Relaxed structures: F-43m LiZnN(110) on Ia-3 In2O3(110)

4 cells of LiZnN(110) on 1 of In2O3(110), with [1-1-1] along [1-1-1]; the film is strained by +4.4% and +4.4% in the plane and −2.1% along its normal. The learned potential PET-MAD placed the film on the substrate, for up to three pairs of terminations. DFT then relaxed up to 6 Å on each side of the interface, with the rest of the substrate held and the rest of the film rigid, and the same atoms of each slab alone.

The interface (48 In, 52 Li, 52 N, 72 O and 52 Zn atoms), relaxed in r2SCAN+rVV10:
276
Lattice="8.7904 0 0 -2.9301 8.2877 0 0 0 56" pbc="T T F"
O 0.902 1.306 6.916
O 0.32 7.02 6.908
O 5.418 1.057 7.016
In 4.798 3.086 7.132
O 3.664 4.838 7.086
In 7.545 1.299 7.216
O 6.845 3.385 7.162
In 1.691 5.518 7.182
O 5 7.516 7.206
In -1.684 7.495 7.354
In 4.213 0.156 8.532
O 0.865 4.147 8.497
O 3.604 2.319 8.653
In 1.469 2.082 8.831
O 6.551 5.867 8.784
In 4.423 6.233 8.772
O 2.29 6.598 8.928
In -1.246 4.022 9.08
O 2.134 0.012 9.183
O -0.659 1.901 9.214
In 1.678 5.042 10.417
O 5.002 0.757 10.472
O 3.889 4.952 10.492
O 5.015 7.529 10.477
In -1.663 6.976 10.642
In 4.196 2.835 10.68
O 6.278 3.258 10.744
O 1.969 2.919 10.807
O -0.416 5.165 10.793
In 7.112 1.171 10.903
O -0.69 8.175 12.107
O 1.973 6.181 12.17
In 4.199 6.355 12.189
In 4.395 0 12.43
O -0.429 2.224 12.366
In -1.465 4.144 12.43
O 6.29 6.064 12.494
In 1.661 1.933 12.671
O 3.887 2.107 12.689
O 6.55 0.113 12.753
In -1.269 7.113 13.983
O 6.29 3.129 14.061
O -0.429 5.049 14.124
O 3.887 5.387 14.064
In 7.522 1.314 14.224
In 1.661 5.458 14.224
O 1.973 3.35 14.324
O 0.853 0.757 14.388
O 0.853 7.533 14.384
In 4.199 3.247 14.465
O 3.783 8.286 15.695
In 7.129 4.283 15.778
O -2.24 6.439 15.759
O 3.62 1.735 15.955
In 1.465 2.072 16.018
In 4.395 6.216 16.018
O -0.69 2.408 16.082
O 5.007 4.146 16.342
O 2.24 5.992 16.278
In 1.661 8.149 16.259
In 7.522 0.897 17.572
O 2.077 3.387 17.649
O 0.957 0.794 17.713
O -0.853 4.899 17.653
In 4.199 2.83 17.813
In -1.662 6.974 17.813
O 0.429 7.383 17.913
O 5.431 1.015 17.976
O 4.903 7.044 17.973
In 1.269 5.319 18.053
O 7.833 2.037 19.348
O 5.17 4.031 19.284
In 1.269 2.211 19.366
O 2.501 6.368 19.543
In 4.395 0 19.607
In -1.465 4.144 19.607
O 3.36 1.92 19.671
In 4.592 6.077 19.848
O 0.69 4.257 19.93
O -1.973 6.25 19.867
O 0.957 1.243 21.242
In 4.592 2.969 21.161
O 0.429 7.272 21.238
O 5.431 0.905 21.302
In 7.522 1.314 21.401
In 1.661 5.458 21.401
O 4.903 7.494 21.501
O 6.713 3.389 21.561
O 3.783 4.901 21.565
In -1.661 7.391 21.642
In 4.182 0.142 22.945
O 3.622 2.285 22.926
O 0.853 4.157 22.872
O 6.562 5.888 23.147
In 1.463 2.077 23.16
In 4.409 6.21 23.195
O 2.251 6.572 23.248
O 8.098 1.845 23.431
In -1.26 4.01 23.41
O 2.063 0.003 23.534
In 1.674 5.078 24.744
O 4.972 0.763 24.846
O 3.89 4.943 24.881
O 5.001 7.499 24.855
In 4.183 2.84 24.993
O 6.26 3.225 25.027
In -1.665 6.973 25.04
O 1.994 2.926 25.076
In 7.104 1.133 25.183
O -0.425 5.156 25.15
O -0.439 2.21 26.523
O 1.979 6.157 26.532
O -0.701 8.19 26.482
In 4.173 6.33 26.575
In 7.317 4.08 26.665
In 1.449 8.249 26.744
In 1.61 1.887 26.819
O 6.296 5.978 26.869
O 6.571 0.153 27.139
O 3.872 2.292 27.132
Li 7.605 1.477 28.103
Li -0.936 7.639 28.305
Li 4.559 3.64 28.352
Li 1.895 5.788 28.399
N 7.122 3.85 28.816
N 4.095 5.847 28.803
N 1.332 1.825 28.941
Zn 6.135 5.713 28.889
N 1.226 7.966 28.923
Zn 3.295 7.781 29.02
Zn 3.379 1.544 29.051
Zn 0.285 3.5 29.147
Zn 0.454 0.642 30.316
Zn 6.323 2.711 30.324
N 7.072 0.657 30.447
N 1.18 4.808 30.42
Zn 3.396 4.811 30.376
N -1.764 6.873 30.374
Zn 0.458 6.869 30.391
N 4.17 2.755 30.461
Li -1.033 4.911 30.481
Li 4.892 6.9 30.513
Li 4.909 0.675 30.577
Li 2.023 2.781 30.567
N 1.199 1.687 32.119
Li 7.778 1.659 32.072
Zn 0.425 3.747 32.132
Li 4.859 3.732 32.08
N 7.055 3.771 32.099
Li 1.906 5.809 32.091
N 4.123 5.837 32.116
Zn 6.302 5.816 32.141
Li -1.042 7.895 32.069
N 1.193 7.9 32.135
Zn 3.384 1.662 32.161
Zn 3.397 7.877 32.153
Li 4.855 0.648 33.787
Zn 0.466 0.658 33.787
N 7.056 0.658 33.787
Li 1.924 2.72 33.787
N 4.126 2.73 33.787
Zn 6.326 2.73 33.787
Li -1.006 4.792 33.787
N 1.196 4.802 33.787
Zn 3.396 4.802 33.787
N -1.734 6.874 33.787
Zn 0.466 6.874 33.787
Li 4.855 6.864 33.787
N 1.196 1.694 35.469
Zn 3.396 1.694 35.468
Li 7.785 1.684 35.468
Zn 0.466 3.766 35.468
Li 4.855 3.756 35.468
N 7.056 3.766 35.469
Li 1.924 5.828 35.468
N 4.126 5.838 35.469
Zn 6.326 5.838 35.468
Li -1.006 7.9 35.468
N 1.196 7.91 35.469
Zn 3.396 7.91 35.468
Li 4.855 0.648 37.15
Zn 0.466 0.658 37.15
Li 1.924 2.72 37.15
Zn 6.326 2.73 37.15
Li -1.006 4.792 37.15
Zn 3.396 4.802 37.15
Zn 0.466 6.874 37.15
Li 4.855 6.864 37.15
N 7.056 0.658 37.15
N 4.126 2.73 37.15
N 1.196 4.802 37.15
N -1.734 6.874 37.15
N 1.196 1.694 38.832
Zn 3.396 1.694 38.831
Li 7.785 1.684 38.831
Zn 0.466 3.766 38.831
Li 4.855 3.756 38.831
N 7.056 3.766 38.832
Li 1.924 5.828 38.831
N 4.126 5.838 38.832
Zn 6.326 5.838 38.831
Li -1.006 7.9 38.831
N 1.196 7.91 38.832
Zn 3.396 7.91 38.831
Li 4.855 0.648 40.513
Zn 0.466 0.658 40.513
N 7.056 0.658 40.513
Li 1.924 2.72 40.513
N 4.126 2.73 40.513
Zn 6.326 2.73 40.513
Li -1.006 4.792 40.513
N 1.196 4.802 40.513
Zn 3.396 4.802 40.513
N -1.734 6.874 40.513
Zn 0.466 6.874 40.513
Li 4.855 6.864 40.513
N 1.196 1.694 42.195
Zn 3.396 1.694 42.194
Li 7.785 1.684 42.194
Zn 0.466 3.766 42.194
Li 4.855 3.756 42.194
N 7.056 3.766 42.195
Li 1.924 5.828 42.194
N 4.126 5.838 42.195
Zn 6.326 5.838 42.194
Li -1.006 7.9 42.194
N 1.196 7.91 42.195
Zn 3.396 7.91 42.194
Li 4.855 0.648 43.876
Zn 0.466 0.658 43.876
N 7.056 0.658 43.876
Li 1.924 2.72 43.876
N 4.126 2.73 43.876
Zn 6.326 2.73 43.876
Li -1.006 4.792 43.876
N 1.196 4.802 43.876
Zn 3.396 4.802 43.876
N -1.734 6.874 43.876
Zn 0.466 6.874 43.876
Li 4.855 6.864 43.876
N 1.198 1.696 45.531
Zn 3.384 1.678 45.532
Zn 0.454 3.75 45.532
N 7.059 3.768 45.531
N 4.128 5.84 45.531
Zn 6.314 5.822 45.532
N 1.198 7.911 45.531
Zn 3.384 7.894 45.532
Li 7.781 1.68 45.559
Li 4.85 3.752 45.559
Li 1.92 5.824 45.559
Li -1.01 7.896 45.559
Li 4.901 0.715 47.163
Li 1.971 2.787 47.163
Li -0.959 4.859 47.163
Li 4.901 6.931 47.163
Zn 0.477 0.677 47.261
N 7.056 0.66 47.288
N 4.126 2.732 47.288
Zn 6.337 2.749 47.261
N 1.196 4.804 47.288
Zn 3.407 4.821 47.261
N -1.734 6.876 47.288
Zn 0.477 6.893 47.261
Zn 3.221 1.449 48.676
Zn 0.291 3.521 48.676
Zn 6.151 5.593 48.676
Zn 3.221 7.665 48.676
N 1.223 1.732 48.796
N 7.083 3.804 48.796
N 4.153 5.876 48.796
N 1.223 7.948 48.796
Li 7.752 1.648 49.105
Li 4.822 3.72 49.105
Li 1.892 5.792 49.105
Li -1.038 7.864 49.105

The strained slab of F-43m LiZnN(110) alone (52 Li, 52 N and 52 Zn atoms), relaxed in r2SCAN+rVV10:
156
Lattice="8.7904 0 0 -2.9301 8.2877 0 0 0 33.6" pbc="T T F"
Li 7.757 1.673 6.522
Li 4.843 3.731 6.522
Li 1.924 5.794 6.522
Li -0.993 7.86 6.522
N 1.234 1.752 6.836
N 7.09 3.814 6.838
N 4.158 5.887 6.838
N 1.228 7.963 6.838
Zn 3.226 1.467 6.965
Zn 0.3 3.536 6.965
Zn 6.157 5.607 6.966
Zn 3.227 7.679 6.965
N 7.064 0.668 8.348
N -1.726 6.884 8.347
Zn 0.486 0.685 8.36
N 4.135 2.741 8.351
Zn 6.345 2.761 8.374
N 1.205 4.813 8.351
Zn 3.419 4.829 8.373
Zn 0.492 6.899 8.373
Li 4.908 0.73 8.472
Li 1.978 2.799 8.476
Li -0.95 4.871 8.473
Li 4.908 6.943 8.475
N 1.2 1.698 10.106
Zn 3.38 1.67 10.107
Li 7.777 1.662 10.069
Zn 0.448 3.74 10.107
Li 4.845 3.739 10.075
N 7.061 3.772 10.107
Li 1.915 5.807 10.074
N 4.131 5.843 10.107
Zn 6.311 5.816 10.106
Li -1.018 7.884 10.07
N 1.201 7.915 10.107
Zn 3.379 7.887 10.106
Li 4.856 0.648 11.76
Zn 0.467 0.658 11.76
N 7.057 0.658 11.761
Li 1.925 2.72 11.76
N 4.127 2.73 11.761
Zn 6.327 2.73 11.76
Li -1.005 4.792 11.76
N 1.197 4.802 11.761
Zn 3.397 4.801 11.76
N -1.733 6.873 11.761
Zn 0.467 6.873 11.76
Li 4.856 6.864 11.76
N 1.197 1.694 13.442
Zn 3.397 1.694 13.441
Li 7.786 1.684 13.441
Zn 0.467 3.766 13.441
Li 4.856 3.756 13.441
N 7.057 3.766 13.442
Li 1.925 5.828 13.441
N 4.127 5.838 13.442
Zn 6.327 5.838 13.441
Li -1.005 7.9 13.441
N 1.197 7.91 13.442
Zn 3.397 7.909 13.441
Li 4.856 0.648 15.123
Zn 0.467 0.658 15.123
N 7.057 0.658 15.123
Li 1.925 2.72 15.123
N 4.127 2.73 15.123
Zn 6.327 2.73 15.123
Li -1.005 4.792 15.123
N 1.197 4.802 15.123
Zn 3.397 4.801 15.123
N -1.733 6.873 15.123
Zn 0.467 6.873 15.123
Li 4.856 6.864 15.123
N 1.197 1.694 16.805
Zn 3.397 1.694 16.805
Li 7.786 1.684 16.805
Zn 0.467 3.766 16.805
Li 4.856 3.756 16.805
N 7.057 3.766 16.805
Li 1.925 5.828 16.805
N 4.127 5.838 16.805
Zn 6.327 5.838 16.805
Li -1.005 7.9 16.805
N 1.197 7.91 16.805
Zn 3.397 7.909 16.805
Li 4.856 0.648 18.486
Zn 0.467 0.658 18.486
N 7.057 0.658 18.486
Li 1.925 2.72 18.486
N 4.127 2.73 18.486
Zn 6.327 2.73 18.486
Li -1.005 4.792 18.486
N 1.197 4.802 18.486
Zn 3.397 4.801 18.486
N -1.733 6.873 18.486
Zn 0.467 6.873 18.486
Li 4.856 6.864 18.486
N 1.197 1.694 20.168
Zn 3.397 1.694 20.167
Li 7.786 1.684 20.168
Zn 0.467 3.766 20.167
Li 4.856 3.756 20.168
N 7.057 3.766 20.168
Li 1.925 5.828 20.168
N 4.127 5.838 20.168
Zn 6.327 5.838 20.167
Li -1.005 7.9 20.168
N 1.197 7.91 20.168
Zn 3.397 7.909 20.167
Li 4.856 0.648 21.849
Zn 0.467 0.658 21.849
N 7.057 0.658 21.849
Li 1.925 2.72 21.849
N 4.127 2.73 21.849
Zn 6.327 2.73 21.849
Li -1.005 4.792 21.849
N 1.197 4.802 21.849
Zn 3.397 4.801 21.849
N -1.733 6.873 21.849
Zn 0.467 6.873 21.849
Li 4.856 6.864 21.849
N 1.199 1.696 23.505
Zn 3.385 1.678 23.505
Li 7.782 1.68 23.532
Zn 0.455 3.75 23.505
Li 4.851 3.752 23.532
N 7.06 3.767 23.505
Li 1.921 5.824 23.532
N 4.129 5.839 23.505
Zn 6.315 5.822 23.505
Li -1.009 7.896 23.532
N 1.199 7.911 23.505
Zn 3.385 7.894 23.505
Li 4.902 0.715 25.136
Li 1.972 2.787 25.136
Li -0.958 4.859 25.136
Li 4.902 6.931 25.136
Zn 0.478 0.677 25.234
Zn 6.338 2.749 25.234
Zn 3.408 4.821 25.234
Zn 0.478 6.893 25.234
N 7.057 0.66 25.261
N 4.127 2.732 25.261
N 1.197 4.804 25.261
N -1.733 6.876 25.261
Zn 3.222 1.449 26.649
Zn 0.292 3.521 26.649
Zn 6.152 5.593 26.649
Zn 3.222 7.665 26.649
N 1.224 1.732 26.77
N 7.084 3.804 26.77
N 4.154 5.876 26.77
N 1.224 7.947 26.77
Li 7.753 1.648 27.078
Li 4.823 3.72 27.078
Li 1.893 5.792 27.078
Li -1.037 7.864 27.078

The interface (48 In, 52 Li, 52 N, 72 O and 52 Zn atoms), relaxed in r2SCAN+rVV10:
276
Lattice="8.7904 0 0 -2.9301 8.2877 0 0 0 56" pbc="T T F"
O 7.971 2.082 6.923
O 5.238 4.043 6.864
O 3.271 1.745 7.094
O 2.665 6.654 7.093
In 1.256 2.319 7.162
In -1.455 4.167 7.284
In 1.458 8.286 7.277
O 0.714 4.318 7.376
O -2.014 6.248 7.397
In 4.649 6.015 7.453
In 4.574 2.972 8.605
O 5.415 0.959 8.849
O 0.418 7.234 8.791
O 0.979 1.196 8.886
In 7.533 1.316 8.94
In 1.666 5.467 8.866
O 3.728 4.884 9.095
O 4.901 7.501 9.089
O 6.699 3.355 9.171
In -1.678 7.342 9.186
O 3.621 2.295 10.446
O 0.862 4.142 10.386
In 4.191 0.141 10.523
O 6.532 5.861 10.69
In 4.378 6.213 10.749
In 1.471 2.06 10.783
O 2.234 6.554 10.785
O 8.112 1.843 11.017
In -1.255 3.996 10.999
O -0.832 8.263 11.07
In 1.661 5.041 12.291
O 5.007 0.755 12.371
O 3.887 4.938 12.431
O 5.007 7.531 12.368
In 4.199 2.83 12.531
In -1.662 6.974 12.531
O 6.29 3.239 12.631
O 1.973 2.9 12.691
O -0.429 5.159 12.695
In 7.129 1.175 12.772
O -0.69 8.175 14.002
O 1.973 6.181 14.066
In 4.199 6.355 14.085
In 4.395 0 14.326
O -0.429 2.224 14.262
In -1.465 4.144 14.326
O 6.29 6.064 14.389
O 6.55 0.113 14.649
In 1.661 1.933 14.566
O 3.887 2.107 14.585
In -1.269 7.113 15.879
O 6.29 3.129 15.956
O -0.429 5.049 16.02
O 3.887 5.387 15.96
In 7.522 1.314 16.12
In 1.661 5.458 16.12
O 1.973 3.35 16.22
O 0.853 0.757 16.284
O 0.853 7.533 16.28
In 4.199 3.247 16.361
O 3.783 8.286 17.591
In 7.129 4.283 17.674
O -2.24 6.439 17.655
O 3.62 1.735 17.851
In 1.465 2.072 17.914
In 4.395 6.216 17.914
O -0.69 2.408 17.978
O 5.007 4.146 18.238
O 2.24 5.992 18.174
In 1.661 8.149 18.155
In 7.522 0.897 19.468
O 2.077 3.387 19.545
O -0.853 4.899 19.549
O 0.957 0.794 19.609
In 4.199 2.83 19.709
In -1.662 6.974 19.709
O 0.429 7.383 19.808
O 5.431 1.015 19.872
In 1.269 5.319 19.949
O 4.903 7.044 19.868
O 7.833 2.037 21.243
O 5.17 4.031 21.18
In 1.269 2.211 21.262
O 2.501 6.368 21.439
In 4.395 0 21.503
In -1.465 4.144 21.503
O 3.36 1.92 21.567
In 4.592 6.077 21.744
O 0.69 4.257 21.826
O -1.973 6.25 21.762
O 0.977 1.242 23.125
In 4.589 2.963 23.053
O 0.424 7.284 23.135
O 5.431 0.906 23.21
In 7.527 1.297 23.256
In 1.651 5.469 23.298
O 6.724 3.374 23.423
O 3.758 4.888 23.429
O 4.888 7.479 23.413
In -1.664 7.412 23.509
O 3.609 2.247 24.82
O 0.832 4.14 24.805
In 4.193 0.147 24.885
O 6.535 5.911 24.985
In 1.483 2.074 25.113
In 4.361 6.182 25.089
O 2.192 6.58 25.157
O 8.172 1.71 25.28
In -1.279 4.013 25.267
O 2.083 0.008 25.429
O 3.72 4.847 26.533
O 6.274 3.083 26.621
In 1.594 5.019 26.669
In 4.198 2.839 26.848
In -1.689 6.983 26.797
O 4.878 0.659 26.943
In 7.012 1.058 26.878
O 4.945 7.334 26.977
O -0.591 5.128 27.095
O 1.913 2.757 27.176
Li 3.988 5.761 28.139
Li 6.953 3.75 28.237
Li 1.256 7.809 28.358
Li 1.152 1.556 28.457
N 1.726 5.554 28.834
N -1.303 7.577 28.85
N 7.501 1.335 28.959
N 4.5 3.317 29
Zn -0.291 5.721 29.039
Zn 2.505 3.644 29.067
Zn 5.438 7.79 29.059
Zn 5.506 1.645 29.243
Zn 2.45 0.33 30.403
Zn -0.496 2.486 30.403
Zn 5.317 4.514 30.364
Zn 2.492 6.569 30.39
N 4.625 0.328 30.491
N 1.664 2.44 30.494
N -1.214 4.536 30.452
Li -2 6.501 30.532
N 4.647 6.576 30.483
Li 6.817 0.299 30.633
Li 3.781 2.388 30.63
Li 0.941 4.482 30.601
Li 0.983 1.439 32.118
Li 6.836 3.526 32.116
Li 3.934 5.571 32.14
N -1.223 7.619 32.149
Li 1.012 7.631 32.128
Zn 5.38 1.44 32.207
N 7.559 1.412 32.173
Zn 2.439 3.514 32.213
N 4.628 3.482 32.18
Zn -0.488 5.579 32.187
N 1.712 5.551 32.16
Zn 5.407 7.636 32.199
Zn 2.434 0.367 33.838
N 4.631 0.37 33.839
Li 6.836 0.377 33.838
Zn -0.496 2.439 33.838
N 1.701 2.442 33.839
Li 3.906 2.449 33.838
N -1.23 4.514 33.839
Li 0.976 4.521 33.838
Zn 5.364 4.511 33.838
Li -1.954 6.593 33.838
Zn 2.434 6.583 33.838
N 4.631 6.586 33.839
Li 0.976 1.413 35.52
Zn 5.364 1.403 35.52
N 7.561 1.406 35.52
Zn 2.434 3.475 35.52
N 4.631 3.478 35.52
Li 6.836 3.485 35.52
Zn -0.496 5.547 35.52
N 1.701 5.55 35.52
Li 3.906 5.557 35.52
N -1.23 7.622 35.52
Li 0.976 7.629 35.52
Zn 5.364 7.619 35.52
Zn 2.434 0.367 37.201
N 4.631 0.37 37.202
Li 6.836 0.377 37.201
Zn -0.496 2.439 37.201
N 1.701 2.442 37.202
Li 3.906 2.449 37.201
N -1.23 4.514 37.202
Li 0.976 4.521 37.201
Zn 5.364 4.511 37.201
Li -1.954 6.593 37.201
Zn 2.434 6.583 37.201
N 4.631 6.586 37.202
Li 0.976 1.413 38.883
Zn 5.364 1.403 38.883
N 7.561 1.406 38.883
Zn 2.434 3.475 38.883
N 4.631 3.478 38.883
Li 6.836 3.485 38.883
Zn -0.496 5.547 38.883
N 1.701 5.55 38.883
Li 3.906 5.557 38.883
N -1.23 7.622 38.883
Li 0.976 7.629 38.883
Zn 5.364 7.619 38.883
Zn 2.434 0.367 40.564
N 4.631 0.37 40.565
Li 6.836 0.377 40.564
Zn -0.496 2.439 40.564
N 1.701 2.442 40.565
Li 3.906 2.449 40.564
N -1.23 4.514 40.565
Li 0.976 4.521 40.564
Zn 5.364 4.511 40.564
Li -1.954 6.593 40.564
Zn 2.434 6.583 40.564
N 4.631 6.586 40.565
Li 0.976 1.413 42.246
Zn 5.364 1.403 42.246
N 7.561 1.406 42.246
Zn 2.434 3.475 42.246
N 4.631 3.478 42.246
Li 6.836 3.485 42.246
Zn -0.496 5.547 42.246
N 1.701 5.55 42.246
Li 3.906 5.557 42.246
N -1.23 7.622 42.246
Li 0.976 7.629 42.246
Zn 5.364 7.619 42.246
Zn 2.434 0.367 43.927
N 4.631 0.37 43.928
Li 6.836 0.377 43.927
Zn -0.496 2.439 43.927
N 1.701 2.442 43.928
Li 3.906 2.449 43.927
N -1.23 4.514 43.928
Li 0.976 4.521 43.927
Zn 5.364 4.511 43.927
Li -1.954 6.593 43.927
Zn 2.434 6.583 43.927
N 4.631 6.586 43.928
Li 0.978 1.418 45.61
Zn 5.375 1.42 45.583
N 7.56 1.403 45.583
Zn 2.445 3.492 45.583
N 4.63 3.475 45.583
Li 6.839 3.49 45.61
N 1.7 5.547 45.583
Zn -0.485 5.564 45.583
Li 3.909 5.562 45.61
N -1.23 7.619 45.583
Li 0.978 7.634 45.61
Zn 5.375 7.636 45.583
Li 6.788 0.311 47.214
Li 3.858 2.383 47.214
Li 0.928 4.455 47.214
Li -2.002 6.527 47.214
Zn 2.42 0.351 47.312
N 4.629 0.369 47.339
Zn -0.51 2.423 47.312
N 1.699 2.441 47.339
N -1.231 4.513 47.339
Zn 5.35 4.495 47.312
Zn 2.42 6.567 47.312
N 4.629 6.585 47.339
Zn 5.537 1.65 48.727
Zn 2.606 3.722 48.727
Zn -0.324 5.794 48.727
Zn 5.537 7.866 48.727
N 7.534 1.368 48.848
N 4.604 3.44 48.848
N 1.674 5.512 48.848
N -1.256 7.584 48.848
Li 0.999 1.456 49.157
Li 6.859 3.527 49.157
Li 3.929 5.599 49.157
Li 0.999 7.671 49.157
